Relaxed point defects in Al2SiN2C (Cmc21)

Each is one defect in a periodic cell, named by the atoms that it adds and removes. Nearby atoms may have rearranged, and its site needn't be the most stable one. Unless it was free, the lattice is the bulk crystal's, which may come from another functional.

One interstitial C atom (Al24C13N24Si12, charge -4), relaxed in r2SCAN:
73
Lattice="1.546 -8.0352 5.0223 1.546 -8.0352 -5.0223 9.2758 0 5.0223" pbc="T T T"
N 2.995 -8.887 -3.063
N 1.598 -6.224 -3.126
Al 3.145 -7.137 -2.481
Al 4.403 -9.964 -2.415
C 3.071 -12.432 -0.696
C 1.565 -4.398 -0.692
N 7.731 -9.862 -0.618
N 3.12 -7.183 -0.575
N 6.193 -7.165 -0.616
N 4.547 -9.914 -0.5
Al 6.161 -8.955 -0.079
Al 9.296 -8.959 -0.072
Al 7.729 -6.205 -0.092
Al 3.067 -14.293 -0.031
Si 4.618 -11.631 -0.02
Al 1.546 -6.258 -0.02
Al 4.666 -6.241 -0.03
Si 3.106 -3.563 -0.048
Al 3.051 -8.946 0.091
C 4.658 -11.706 1.839
C 7.701 -11.597 1.785
N 6.188 -8.864 1.844
C 3.029 -3.723 1.81
C 6.17 -3.6 1.814
N 6.224 -14.247 1.906
N 9.25 -8.877 1.854
N 1.494 -6.248 1.916
N 4.609 -6.179 1.893
N 7.725 -6.173 1.871
N 3.209 -8.911 1.97
N 4.267 -1.045 2.131
Al 7.883 -15.268 2.425
Si 6.227 -12.513 2.446
Si 4.624 -4.431 2.445
Al 6.18 -1.611 2.41
Si 3.124 -12.548 2.467
Si 9.261 -12.311 2.523
Al 4.738 -9.823 2.544
Al 7.706 -9.773 2.468
Al 3.066 -7.135 2.535
Al 6.172 -7.099 2.481
Al 9.277 -7.107 2.481
Si 1.492 -4.518 2.454
Si 7.727 -4.445 2.468
Al 10.745 -9.77 2.552
C 6.194 -12.43 4.316
N 7.709 -9.911 4.332
N 6.093 -7.142 4.312
N 9.363 -7.145 4.31
C 4.619 -4.369 4.316
C 7.737 -4.423 4.344
N 10.81 -15.205 4.413
C 9.277 -12.331 4.381
N 3.076 -7.179 4.438
N 4.685 -9.862 4.474
N 10.787 -9.831 4.485
N 9.361 -1.874 4.519
Si 6.195 -3.556 4.945
Si 7.723 -11.555 4.967
Si 10.816 -11.562 5.006
Al 4.645 -6.235 4.99
Si 9.279 -3.6 5.012
Al 3.143 -8.953 5.102
Al 7.728 -6.42 5.192
Al 6.313 -8.852 5.256
Al 9.138 -8.854 5.255
C 7.726 -8.032 6.3
C 10.884 -11.748 6.854
C 9.293 -3.569 6.871
N 7.725 -5.873 7.122
N 9.634 -9.091 7.152
Al 9.115 -7.247 7.449
Al 11.047 -9.955 7.642

One interstitial C atom (Al24C13N24Si12, charge +1, atomic moments summing to 0.5 μB), loosely relaxed in r2SCAN:
73
Lattice="1.546 -8.0352 5.0223 1.546 -8.0352 -5.0223 9.2758 0 5.0223" pbc="T T T"
N 3.066 -8.825 -3.086
N 1.528 -6.196 -3.076
Al 4.642 -9.575 -2.458
Al 3.071 -7.066 -2.458
C 1.548 -4.377 -0.718
C 3.052 -12.438 -0.624
N 4.638 -9.862 -0.584
N 7.737 -9.877 -0.575
N 3.09 -7.157 -0.567
N 6.181 -7.157 -0.574
Si 3.088 -3.434 -0.36
Al 3.078 -14.303 0.035
Si 4.637 -11.618 -0.046
Al 3.064 -8.935 0.025
Al 6.213 -8.936 0.022
Al 1.54 -6.234 0.01
Al 4.636 -6.231 0.008
Al 7.73 -6.239 0.027
Al 9.276 -8.957 0.055
C 3.111 -3.097 1.411
C 4.632 -11.676 1.814
C 7.749 -11.679 1.833
C 6.161 -3.687 1.837
N 6.183 -14.235 1.947
N 3.061 -8.899 1.898
N 6.226 -8.913 1.895
N 9.284 -8.911 1.951
N 1.488 -6.299 1.952
N 4.678 -6.299 1.95
N 7.741 -6.209 1.955
C 3.085 -4.15 2.19
Si 3.067 -12.495 2.44
Si 6.196 -12.493 2.436
Al 4.639 -9.777 2.398
Si 9.273 -12.494 2.485
Al 7.742 -9.843 2.532
Al 10.834 -9.834 2.523
Si 7.74 -4.471 2.486
Al 6.167 -1.821 2.522
Al 7.747 -15.104 2.562
Al 3.082 -7.155 2.556
Al 6.231 -7.179 2.557
Al 9.278 -7.136 2.563
Si 1.375 -4.647 2.586
Si 4.796 -4.648 2.598
C 6.176 -12.411 4.301
C 9.265 -12.423 4.347
N 4.638 -9.739 4.265
C 7.744 -4.384 4.346
N 10.813 -9.87 4.448
N 3.083 -7.154 4.448
C 4.676 -4.405 4.406
N 10.809 -15.223 4.461
N 7.721 -9.873 4.471
N 6.199 -7.165 4.451
N 9.278 -7.173 4.458
N 9.284 -1.831 4.47
Si 7.712 -11.614 4.984
Si 10.788 -11.593 5.007
Al 3.099 -8.933 5.045
Al 7.738 -6.236 5.041
Si 6.217 -3.564 5.009
Si 9.292 -3.572 4.983
Al 6.181 -8.939 5.051
Al 9.269 -8.95 5.068
Al 4.645 -6.269 5.054
C 10.802 -11.674 6.854
C 9.295 -3.666 6.857
N 9.255 -8.943 6.964
N 6.219 -8.827 6.964
N 7.74 -6.19 6.974
Al 10.814 -9.836 7.551
Al 9.226 -7.194 7.588

One interstitial C atom (Al24C13N24Si12, charge +3, atomic moments summing to 0.5 μB), loosely relaxed in r2SCAN:
73
Lattice="1.546 -8.0352 5.0223 1.546 -8.0352 -5.0223 9.2758 0 5.0223" pbc="T T T"
N 3.075 -8.95 -3.076
N 1.532 -6.245 -3.068
Al 3.094 -7.165 -2.46
C 3.09 -12.428 -0.623
N 3.075 -7.164 -0.572
C 1.397 -4.375 -0.569
C 4.598 -4.404 -0.636
N 4.659 -9.897 -0.545
N 7.757 -9.888 -0.543
N 6.175 -7.194 -0.535
Al 3.096 -14.305 0.012
Si 4.662 -11.619 -0.001
Al 3.135 -8.942 -0.008
Al 9.265 -8.935 0.046
Al 4.632 -6.259 0.047
Al 7.715 -6.271 0.026
Si 3.085 -3.557 0.042
Al 6.192 -8.965 0.073
Al 1.521 -6.328 0.067
C 4.628 -11.717 1.89
C 7.727 -11.721 1.882
N 9.289 -8.963 1.94
N 3.168 -8.858 1.878
C 3.088 -3.689 1.882
C 6.198 -3.673 1.891
N 6.175 -14.267 1.983
N 6.197 -8.932 1.97
N 1.564 -6.256 1.987
N 4.665 -6.209 1.979
N 7.745 -6.247 1.969
N 4.622 -0.901 1.966
Si 3.136 -12.606 2.444
Si 7.687 -4.569 2.448
Si 9.23 -12.567 2.538
Si 6.179 -12.541 2.523
Al 7.722 -9.869 2.549
Al 10.824 -9.904 2.482
Al 4.65 -9.845 2.542
Si 1.581 -4.535 2.536
Si 4.647 -4.492 2.522
Al 3.093 -1.832 2.549
Al 6.172 -1.802 2.543
Al 7.701 -15.206 2.592
Al 6.18 -7.167 2.585
Al 9.282 -7.192 2.558
Al 3.143 -7.117 2.585
Si 9.279 -3.281 3.874
N 9.28 -1.645 4.252
C 9.277 -12.429 4.403
N 9.273 -7.201 4.438
C 4.682 -4.396 4.386
N 10.811 -15.205 4.477
N 4.612 -9.889 4.479
N 7.704 -9.903 4.477
N 10.823 -9.892 4.467
N 3.116 -7.162 4.479
N 6.2 -7.183 4.483
C 7.88 -4.373 4.455
Si 7.705 -11.621 5.023
Si 10.823 -11.598 4.996
Al 9.233 -8.968 5.016
Al 6.173 -8.966 5.093
Al 3.108 -8.926 5.072
Al 7.75 -6.326 5.097
Al 4.66 -6.248 5.079
Si 6.193 -3.552 5.066
C 9.272 -4.371 5.408
C 9.273 -3.843 6.78
N 9.207 -8.855 6.9
C 10.823 -11.644 7
N 7.692 -6.238 7.008
Al 10.826 -9.543 7.326
Al 9.246 -7.115 7.611

One interstitial C atom (Al24C13N24Si12, charge -3, atomic moments summing to 0.7 μB), relaxed in r2SCAN:
73
Lattice="1.546 -8.0352 5.0223 1.546 -8.0352 -5.0223 9.2758 0 5.0223" pbc="T T T"
N 3.004 -8.886 -3.068
N 1.577 -6.225 -3.103
Al 3.135 -7.133 -2.478
Al 4.444 -9.931 -2.445
C 3.078 -12.428 -0.693
C 1.558 -4.402 -0.69
N 7.737 -9.858 -0.621
N 3.107 -7.18 -0.573
N 6.194 -7.163 -0.61
N 4.576 -9.897 -0.531
Al 7.729 -6.21 -0.054
Si 3.101 -3.57 -0.052
Al 3.069 -14.288 -0.017
Si 4.625 -11.623 -0.032
Al 9.297 -8.952 -0.035
Al 6.173 -8.949 -0.05
Al 1.536 -6.259 0.001
Al 4.654 -6.241 -0.024
Al 3.059 -8.946 0.077
C 4.653 -11.702 1.829
C 7.709 -11.613 1.786
C 3.044 -3.701 1.809
C 6.179 -3.601 1.811
N 6.219 -14.238 1.914
N 6.197 -8.867 1.859
N 9.254 -8.875 1.878
N 1.502 -6.232 1.932
N 4.616 -6.178 1.9
N 7.726 -6.179 1.894
N 3.218 -8.904 1.956
N 4.279 -0.97 2.033
Si 6.218 -12.506 2.445
Si 4.629 -4.432 2.444
Al 6.221 -1.657 2.437
Al 7.857 -15.218 2.461
Si 3.116 -12.539 2.468
Si 9.275 -12.329 2.508
Al 4.73 -9.828 2.529
Al 7.714 -9.789 2.466
Al 10.76 -9.78 2.548
Al 3.07 -7.132 2.538
Al 6.17 -7.1 2.494
Al 9.269 -7.112 2.527
Si 1.506 -4.502 2.459
Si 7.732 -4.447 2.473
C 6.19 -12.432 4.314
N 7.709 -9.923 4.331
N 6.097 -7.153 4.335
C 4.624 -4.372 4.313
C 7.733 -4.425 4.342
N 10.806 -15.204 4.428
C 9.279 -12.353 4.368
N 3.074 -7.179 4.443
N 9.319 -7.165 4.384
N 4.673 -9.871 4.453
N 10.79 -9.842 4.474
N 9.342 -1.865 4.5
Si 6.195 -3.565 4.947
Si 7.724 -11.574 4.961
Si 10.819 -11.571 4.999
Al 4.635 -6.235 4.999
Si 9.276 -3.597 5.003
Al 3.134 -8.954 5.094
Al 6.272 -8.894 5.166
Al 9.147 -8.91 5.22
Al 7.697 -6.409 5.181
C 7.666 -8.121 6.36
C 10.874 -11.731 6.853
C 9.298 -3.572 6.862
N 9.657 -9.012 7.083
N 7.746 -5.902 7.071
Al 9.138 -7.219 7.502
Al 11.04 -9.925 7.62

One interstitial Al atom (Al25C12N24Si12, charge +3), loosely relaxed in r2SCAN:
73
Lattice="1.546 -8.0352 5.0223 1.546 -8.0352 -5.0223 9.2758 0 5.0223" pbc="T T T"
N 3.082 -8.918 -3.108
N 1.562 -6.206 -3.036
Al 3.146 -7.151 -2.53
C 3.079 -12.404 -0.665
C 4.624 -4.374 -0.681
N 4.646 -9.882 -0.574
N 7.743 -9.875 -0.554
N 3.206 -7.232 -0.64
N 6.222 -7.161 -0.571
C 1.498 -4.399 -0.643
Al 1.763 -6.307 -0.173
Al 3.083 -14.249 0.048
Si 4.647 -11.601 -0.026
Al 3.121 -8.978 0.038
Al 6.183 -8.957 0.02
Al 4.683 -6.225 -0.016
Si 3.089 -3.562 -0.022
Al 9.243 -8.933 0.093
Al 7.713 -6.219 0.066
C 4.616 -11.691 1.838
C 7.701 -11.664 1.849
C 3.098 -3.631 1.833
C 6.172 -3.646 1.848
N 6.208 -14.229 1.924
N 3.077 -8.879 1.927
N 6.158 -8.928 1.907
N 1.44 -6.173 1.87
N 4.575 -6.187 1.904
N 4.636 -0.846 1.944
N 9.267 -8.905 1.985
N 7.691 -6.216 2.069
Al 7.752 -15.143 2.534
Si 3.083 -12.495 2.474
Si 6.161 -12.491 2.478
Al 4.618 -9.838 2.517
Al 7.694 -9.816 2.546
Al 10.82 -9.815 2.54
Al 6.059 -7.181 2.457
Al 3.051 -7.111 2.534
Al 9.301 -7.13 2.529
Si 4.63 -4.46 2.479
Si 1.597 -4.391 2.53
Si 7.721 -4.426 2.47
Al 3.095 -1.781 2.527
Al 6.163 -1.801 2.539
Si 9.183 -12.434 2.567
C 4.645 -4.386 4.341
C 9.26 -12.398 4.392
N 6.023 -7.251 4.359
N 3.041 -7.138 4.432
C 7.766 -4.381 4.384
N 9.258 -1.743 4.426
N 4.6 -9.884 4.451
N 7.712 -9.837 4.475
N 10.809 -9.843 4.465
N 9.273 -7.068 4.507
Al 7.519 -6.318 4.505
N 10.806 -15.188 4.551
Si 9.282 -3.388 4.897
Si 7.705 -11.58 5.011
Si 10.813 -11.583 5.004
Al 3.096 -8.906 5.047
Al 4.585 -6.223 5.023
Si 6.164 -3.561 5.017
Al 6.139 -8.978 5.075
Al 9.253 -8.928 5.096
Al 9.171 -5.449 5.919
C 9.256 -3.668 6.82
C 10.817 -11.681 6.867
N 9.258 -8.902 6.983
N 7.796 -6.165 6.981
Al 10.818 -9.806 7.508
Al 9.25 -7.219 7.724

One interstitial Al atom (Al25C12N24Si12, charge +2, atomic moments summing to 0.5 μB), loosely relaxed in r2SCAN:
73
Lattice="1.546 -8.0352 5.0223 1.546 -8.0352 -5.0223 9.2758 0 5.0223" pbc="T T T"
N 3.078 -8.909 -3.099
N 1.567 -6.197 -3.071
Al 3.127 -7.136 -2.515
C 3.089 -12.402 -0.651
C 1.547 -4.356 -0.709
N 4.635 -9.862 -0.578
N 7.712 -9.858 -0.567
N 3.136 -7.198 -0.62
N 6.18 -7.158 -0.552
Al 1.598 -6.287 -0.239
Si 3.087 -3.552 -0.051
Al 3.112 -14.258 0.035
Si 4.649 -11.585 -0.026
Al 3.099 -8.952 0.035
Al 6.169 -8.941 0.035
Al 4.63 -6.222 -0.003
Al 7.699 -6.223 0.046
Al 9.253 -8.987 0.077
C 4.629 -11.67 1.821
C 7.693 -11.666 1.829
C 3.094 -3.624 1.82
C 6.147 -3.64 1.826
N 6.202 -14.227 1.927
N 9.263 -8.96 1.934
N 3.078 -8.88 1.93
N 6.161 -8.905 1.923
N 4.583 -6.186 1.921
N 4.634 -0.834 1.941
N 1.452 -6.199 1.959
N 7.703 -6.2 2.006
Si 3.093 -12.481 2.449
Al 9.299 -7.174 2.43
Si 7.707 -4.412 2.437
Si 6.156 -12.49 2.471
Al 4.622 -9.824 2.522
Al 7.69 -9.817 2.537
Al 10.818 -9.81 2.539
Al 3.064 -7.116 2.543
Al 6.1 -7.144 2.485
Si 4.624 -4.456 2.475
Al 3.093 -1.769 2.52
Al 6.15 -1.806 2.528
Al 7.727 -15.144 2.566
Si 9.142 -12.403 2.626
Si 1.623 -4.377 2.563
C 6.166 -12.411 4.331
N 9.299 -7.26 4.309
C 4.626 -4.377 4.334
C 7.707 -4.317 4.299
C 9.249 -12.379 4.424
N 3.08 -7.151 4.44
N 6.131 -7.187 4.386
N 9.271 -1.776 4.424
N 4.626 -9.853 4.454
N 7.704 -9.855 4.463
N 10.82 -9.863 4.458
Al 7.702 -6.273 4.529
N 10.817 -15.218 4.59
Si 9.275 -3.481 4.871
Si 7.678 -11.577 5.01
Si 10.82 -11.578 5.003
Al 4.634 -6.221 5.021
Si 6.157 -3.556 4.979
Al 9.26 -8.965 5.056
Al 3.094 -8.923 5.051
Al 6.166 -8.935 5.066
Al 9.178 -5.447 6.239
C 10.82 -11.678 6.847
C 9.252 -3.649 6.856
N 9.256 -8.923 6.97
N 7.779 -6.184 7.141
Al 10.825 -9.825 7.515
Al 9.257 -7.289 7.787

One interstitial Si atom (Al24C12N24Si13, charge +4), loosely relaxed in r2SCAN:
73
Lattice="1.546 -8.0352 5.0223 1.546 -8.0352 -5.0223 9.2758 0 5.0223" pbc="T T T"
N 3.077 -8.926 -3.108
N 1.577 -6.202 -3.04
Al 3.153 -7.154 -2.522
C 3.079 -12.403 -0.672
C 1.513 -4.378 -0.66
C 4.63 -4.366 -0.676
N 4.643 -9.879 -0.577
N 3.185 -7.218 -0.633
N 6.226 -7.158 -0.569
N 7.749 -9.886 -0.546
Al 1.752 -6.264 -0.168
Al 3.097 -14.243 0.049
Si 4.65 -11.597 -0.03
Al 3.12 -8.97 0.033
Al 6.184 -8.963 0.014
Al 4.675 -6.22 -0.026
Si 3.103 -3.55 -0.019
Al 9.249 -8.951 0.103
Al 7.711 -6.221 0.074
C 4.622 -11.692 1.834
N 1.361 -6.148 1.832
C 3.094 -3.634 1.834
N 6.215 -14.232 1.925
C 7.703 -11.671 1.862
N 3.074 -8.88 1.925
N 6.156 -8.944 1.899
N 4.555 -6.181 1.895
C 6.172 -3.645 1.86
N 4.64 -0.844 1.946
N 9.271 -8.92 1.997
N 7.688 -6.229 2.132
Al 6.004 -7.212 2.438
Al 7.753 -15.146 2.528
Si 3.094 -12.493 2.464
Si 6.16 -12.494 2.484
Al 4.615 -9.846 2.518
Al 10.823 -9.82 2.54
Al 3.049 -7.121 2.525
Al 9.342 -7.144 2.489
Si 4.627 -4.458 2.487
Si 1.596 -4.392 2.526
Si 7.733 -4.396 2.457
Al 3.097 -1.78 2.527
Al 6.161 -1.798 2.549
Si 9.171 -12.422 2.607
Al 7.689 -9.82 2.556
Al 7.547 -6.301 4.215
N 6.042 -7.237 4.344
C 4.649 -4.386 4.346
C 9.262 -12.394 4.418
N 3.042 -7.134 4.418
C 7.784 -4.385 4.409
N 9.264 -1.755 4.436
N 4.608 -9.876 4.453
N 7.716 -9.828 4.484
N 10.806 -9.843 4.46
N 9.265 -7.027 4.546
N 10.811 -15.194 4.589
Si 9.305 -3.407 4.89
Si 7.704 -11.569 5.021
Si 10.819 -11.577 5.008
Al 3.099 -8.905 5.044
Al 4.602 -6.224 5.02
Si 6.16 -3.564 5.035
Al 6.147 -8.957 5.074
Al 9.252 -8.927 5.116
Si 9.06 -5.495 5.935
C 9.247 -3.745 6.79
C 10.827 -11.678 6.867
N 9.261 -8.899 7.001
N 7.842 -6.145 7.036
Al 10.823 -9.805 7.518
Al 9.258 -7.233 7.767

One interstitial Si atom (Al24C12N24Si13, charge +3, atomic moments summing to 0.6 μB), loosely relaxed in r2SCAN:
73
Lattice="1.546 -8.0352 5.0223 1.546 -8.0352 -5.0223 9.2758 0 5.0223" pbc="T T T"
N 3.077 -8.916 -3.103
N 1.573 -6.2 -3.062
Al 3.136 -7.141 -2.512
C 3.088 -12.405 -0.654
C 1.544 -4.36 -0.701
C 4.621 -4.373 -0.688
N 4.635 -9.862 -0.576
N 7.717 -9.863 -0.564
N 3.133 -7.192 -0.616
N 6.196 -7.148 -0.561
Al 1.599 -6.283 -0.242
Al 3.114 -14.254 0.045
Si 4.651 -11.583 -0.025
Al 3.102 -8.951 0.03
Al 6.172 -8.94 0.028
Al 4.635 -6.219 -0.01
Si 3.093 -3.547 -0.046
Al 9.252 -8.989 0.08
Al 7.703 -6.223 0.07
C 4.625 -11.672 1.825
C 7.691 -11.667 1.837
C 3.096 -3.621 1.821
C 6.151 -3.641 1.835
N 6.209 -14.227 1.928
N 9.268 -8.971 1.941
N 3.07 -8.877 1.924
N 6.157 -8.907 1.916
N 1.39 -6.171 1.931
N 4.572 -6.182 1.916
N 4.64 -0.831 1.94
N 7.703 -6.207 2.052
Si 3.094 -12.486 2.448
Al 9.316 -7.184 2.428
Si 7.711 -4.406 2.438
Si 6.152 -12.489 2.475
Al 4.619 -9.825 2.52
Al 7.683 -9.816 2.541
Al 10.822 -9.812 2.539
Al 6.076 -7.158 2.484
Al 3.065 -7.12 2.536
Si 4.624 -4.455 2.48
Al 3.099 -1.766 2.524
Al 6.151 -1.806 2.533
Al 7.733 -15.144 2.554
Si 9.132 -12.391 2.637
Si 1.633 -4.367 2.566
N 9.304 -7.25 4.329
C 4.629 -4.378 4.338
C 7.716 -4.321 4.319
C 9.252 -12.386 4.428
N 6.127 -7.184 4.385
N 3.07 -7.146 4.428
Al 7.703 -6.278 4.421
N 9.271 -1.783 4.429
N 4.624 -9.854 4.453
N 7.702 -9.856 4.467
N 10.82 -9.872 4.453
N 10.817 -15.215 4.602
Si 9.282 -3.475 4.852
Si 7.68 -11.576 5.015
Si 10.822 -11.583 5.008
Al 3.095 -8.92 5.046
Al 4.631 -6.219 5.021
Si 6.151 -3.555 4.992
Al 9.257 -8.97 5.063
Al 6.165 -8.931 5.065
Si 9.15 -5.435 6.226
C 9.249 -3.702 6.834
C 10.82 -11.68 6.852
N 9.258 -8.919 6.973
N 7.832 -6.154 7.128
Al 10.826 -9.824 7.513
Al 9.261 -7.293 7.8

N in place of one Al atom (Al23C12N25Si12, charge +2), loosely relaxed in r2SCAN:
72
Lattice="1.546 -8.0352 5.0223 1.546 -8.0352 -5.0223 9.2758 0 5.0223" pbc="T T T"
N 3.084 -8.895 -3.085
N 1.543 -6.226 -2.744
Al 3.089 -7.136 -2.427
C 4.61 -4.375 -0.667
C 1.539 -4.327 -0.653
C 3.088 -12.809 -0.612
N 4.606 -9.956 -0.559
N 6.253 -7.184 -0.553
N 7.768 -9.817 -0.55
N 3.153 -7.233 -0.524
N 3.094 -14.214 -0.447
Al 1.546 -6.258 -0.182
Si 4.69 -11.679 -0.019
Al 4.668 -6.247 0.018
Al 7.766 -6.192 0.047
Si 3.07 -3.544 -0.032
Al 3.099 -8.998 0.074
Al 6.182 -8.971 0.057
Al 9.338 -8.917 0.071
C 4.613 -11.721 1.829
C 7.719 -11.689 1.833
N 1.542 -6.202 1.804
C 6.187 -3.655 1.835
N 9.275 -8.898 1.947
C 3.097 -3.656 1.857
N 6.173 -14.252 1.962
N 3.081 -8.911 1.979
N 6.164 -8.917 1.95
N 4.636 -6.203 1.959
N 7.729 -6.228 1.96
N 4.632 -0.877 1.964
Si 1.541 -4.516 2.261
Al 3.057 -7.104 2.403
Si 3.086 -12.546 2.518
Si 6.172 -12.508 2.48
Si 9.247 -12.511 2.477
Al 4.627 -9.848 2.537
Al 7.719 -9.834 2.53
Al 10.821 -9.834 2.535
Si 4.655 -4.468 2.477
Si 7.726 -4.484 2.479
Al 3.081 -1.799 2.527
Al 6.182 -1.801 2.54
Al 7.731 -15.175 2.565
Al 6.167 -7.144 2.561
Al 9.272 -7.137 2.597
C 9.237 -12.43 4.333
C 4.673 -4.369 4.334
N 11.145 -14.988 4.419
N 2.756 -6.94 4.424
C 7.738 -4.391 4.352
N 10.856 -9.96 4.468
N 7.711 -9.871 4.468
N 4.596 -9.817 4.478
N 6.091 -7.167 4.467
N 9.218 -7.226 4.498
N 9.263 -1.836 4.463
Si 10.763 -11.691 5.002
Si 7.706 -11.601 4.994
Al 7.688 -6.255 5.038
Si 9.271 -3.573 4.992
Si 6.212 -3.549 4.997
Al 9.27 -8.996 5.081
Al 3.014 -8.92 5.084
Al 6.165 -8.94 5.087
Al 4.597 -6.169 5.071
C 10.831 -11.731 6.85
C 9.258 -3.658 6.881
N 9.284 -8.916 6.988
N 7.721 -6.212 6.98
Al 9.304 -7.111 7.426
Al 10.819 -9.865 7.552

N in place of one Al atom (Al23C12N25Si12, charge -2), loosely relaxed in r2SCAN:
72
Lattice="1.546 -8.0352 5.0223 1.546 -8.0352 -5.0223 9.2758 0 5.0223" pbc="T T T"
N 3.08 -8.872 -3.108
Al 3.07 -7.114 -2.437
N 1.501 -6.213 -2.449
C 3.244 -12.644 -0.73
N 4.646 -9.887 -0.573
N 7.728 -9.882 -0.557
N 6.133 -7.167 -0.57
C 1.555 -4.266 -0.64
N 3.134 -7.234 -0.52
Al 1.504 -6.244 -0.258
Si 4.692 -11.673 -0.055
N 3.921 -13.829 0.019
Al 6.182 -8.943 0.033
Al 9.259 -8.897 0.025
Al 7.736 -6.285 -0.007
Al 4.619 -6.233 0.007
Si 3.085 -3.513 -0.029
Al 3.109 -8.994 0.054
C 4.635 -11.687 1.821
C 7.731 -11.692 1.821
N 1.509 -6.218 1.802
C 3.108 -3.631 1.818
C 6.205 -3.645 1.81
N 3.087 -8.919 1.947
N 6.177 -8.892 1.943
N 9.271 -8.92 1.946
N 4.628 -6.18 1.918
N 7.7 -6.22 1.949
N 4.644 -0.859 1.947
N 6.164 -14.24 1.956
Al 3.033 -7.096 2.43
Si 1.574 -4.538 2.403
Si 3.099 -12.521 2.531
Si 6.173 -12.498 2.468
Si 9.274 -12.518 2.472
Al 4.632 -9.832 2.528
Al 7.723 -9.838 2.516
Al 10.826 -9.841 2.516
Si 7.744 -4.483 2.463
Si 4.657 -4.444 2.454
Al 3.083 -1.787 2.519
Al 6.197 -1.793 2.537
Al 7.721 -15.15 2.56
Al 9.236 -7.151 2.577
Al 6.143 -7.11 2.571
C 9.262 -12.453 4.33
C 6.166 -12.399 4.332
N 3 -7.069 4.298
C 7.761 -4.387 4.335
C 4.708 -4.344 4.293
N 10.637 -15.298 4.357
N 10.87 -9.964 4.446
N 7.708 -9.878 4.449
N 4.613 -9.791 4.459
N 9.165 -7.258 4.488
N 6.102 -7.132 4.466
N 9.249 -1.818 4.457
Si 10.869 -11.761 4.97
Si 7.733 -11.617 4.974
Al 3.015 -8.839 5.031
Al 7.684 -6.253 5.04
Al 4.468 -6.138 5.038
Si 6.212 -3.571 4.973
Si 9.287 -3.543 5.009
Al 9.283 -9.009 5.069
Al 6.17 -8.903 5.066
C 10.847 -11.734 6.831
N 9.293 -8.942 6.945
N 7.706 -6.201 6.948
C 9.284 -3.657 6.876
Al 10.82 -9.864 7.544
Al 9.278 -7.135 7.579

N in place of one Al atom (Al23C12N25Si12, charge -4), loosely relaxed in r2SCAN:
72
Lattice="1.546 -8.0352 5.0223 1.546 -8.0352 -5.0223 9.2758 0 5.0223" pbc="T T T"
N 2.999 -8.867 -3.302
N 1.492 -6.227 -3.049
Al 3.091 -7.207 -2.401
N 4.794 -9.347 -1.084
C 3.051 -12.442 -0.679
C 1.477 -4.358 -0.653
C 4.657 -4.378 -0.65
N 7.714 -9.852 -0.553
N 3.055 -6.953 -0.6
N 6.239 -7.091 -0.526
Si 3.078 -3.564 -0.058
Al 6.143 -8.91 0.019
Al 4.601 -6.255 0.004
Al 1.546 -6.23 0.016
Al 7.744 -6.2 0.038
Al 3.073 -14.266 0.059
Si 4.591 -11.73 0.083
Al 9.245 -8.943 0.072
N 4.536 -10.04 0.166
C 7.697 -11.687 1.839
C 3.059 -3.679 1.806
C 6.162 -3.628 1.843
C 4.613 -11.844 1.928
N 9.238 -8.887 1.95
N 6.205 -14.271 1.971
N 6.222 -8.838 1.959
N 1.51 -6.195 1.956
N 4.625 -6.186 1.951
N 7.722 -6.177 1.968
Al 4.556 -9.82 2.077
Al 3.04 -1.725 2.241
Si 3.047 -12.537 2.529
Si 6.171 -12.547 2.534
Si 9.256 -12.487 2.499
Al 7.706 -9.823 2.534
Al 10.844 -9.795 2.537
N 3.055 -8.879 2.533
Si 1.522 -4.455 2.486
Si 4.599 -4.444 2.484
Si 7.714 -4.437 2.486
Al 6.128 -1.769 2.526
Al 7.714 -15.196 2.604
Al 3.071 -7.085 2.579
Al 6.161 -7.095 2.552
Al 9.249 -7.132 2.585
C 4.615 -4.384 4.346
C 9.263 -12.419 4.357
N 7.731 -9.859 4.446
N 10.689 -9.915 4.382
N 6.164 -7.137 4.434
C 7.687 -4.385 4.354
N 10.813 -15.208 4.466
N 4.68 -9.899 4.53
N 9.234 -7.158 4.476
N 3.08 -7.037 4.486
N 9.154 -1.866 4.469
Al 3.07 -8.929 4.724
Si 7.724 -11.591 4.991
Si 10.816 -11.529 4.96
Al 6.184 -8.937 4.982
Si 6.139 -3.551 4.994
Si 9.228 -3.555 5.011
Al 9.313 -8.952 5.056
Al 4.63 -6.226 5.075
Al 7.7 -6.233 5.058
C 10.806 -11.678 6.847
N 6.242 -8.84 6.832
C 9.245 -3.646 6.864
N 9.25 -8.894 6.968
N 7.715 -6.197 6.989
Al 10.795 -9.83 7.557
Al 9.266 -7.127 7.586
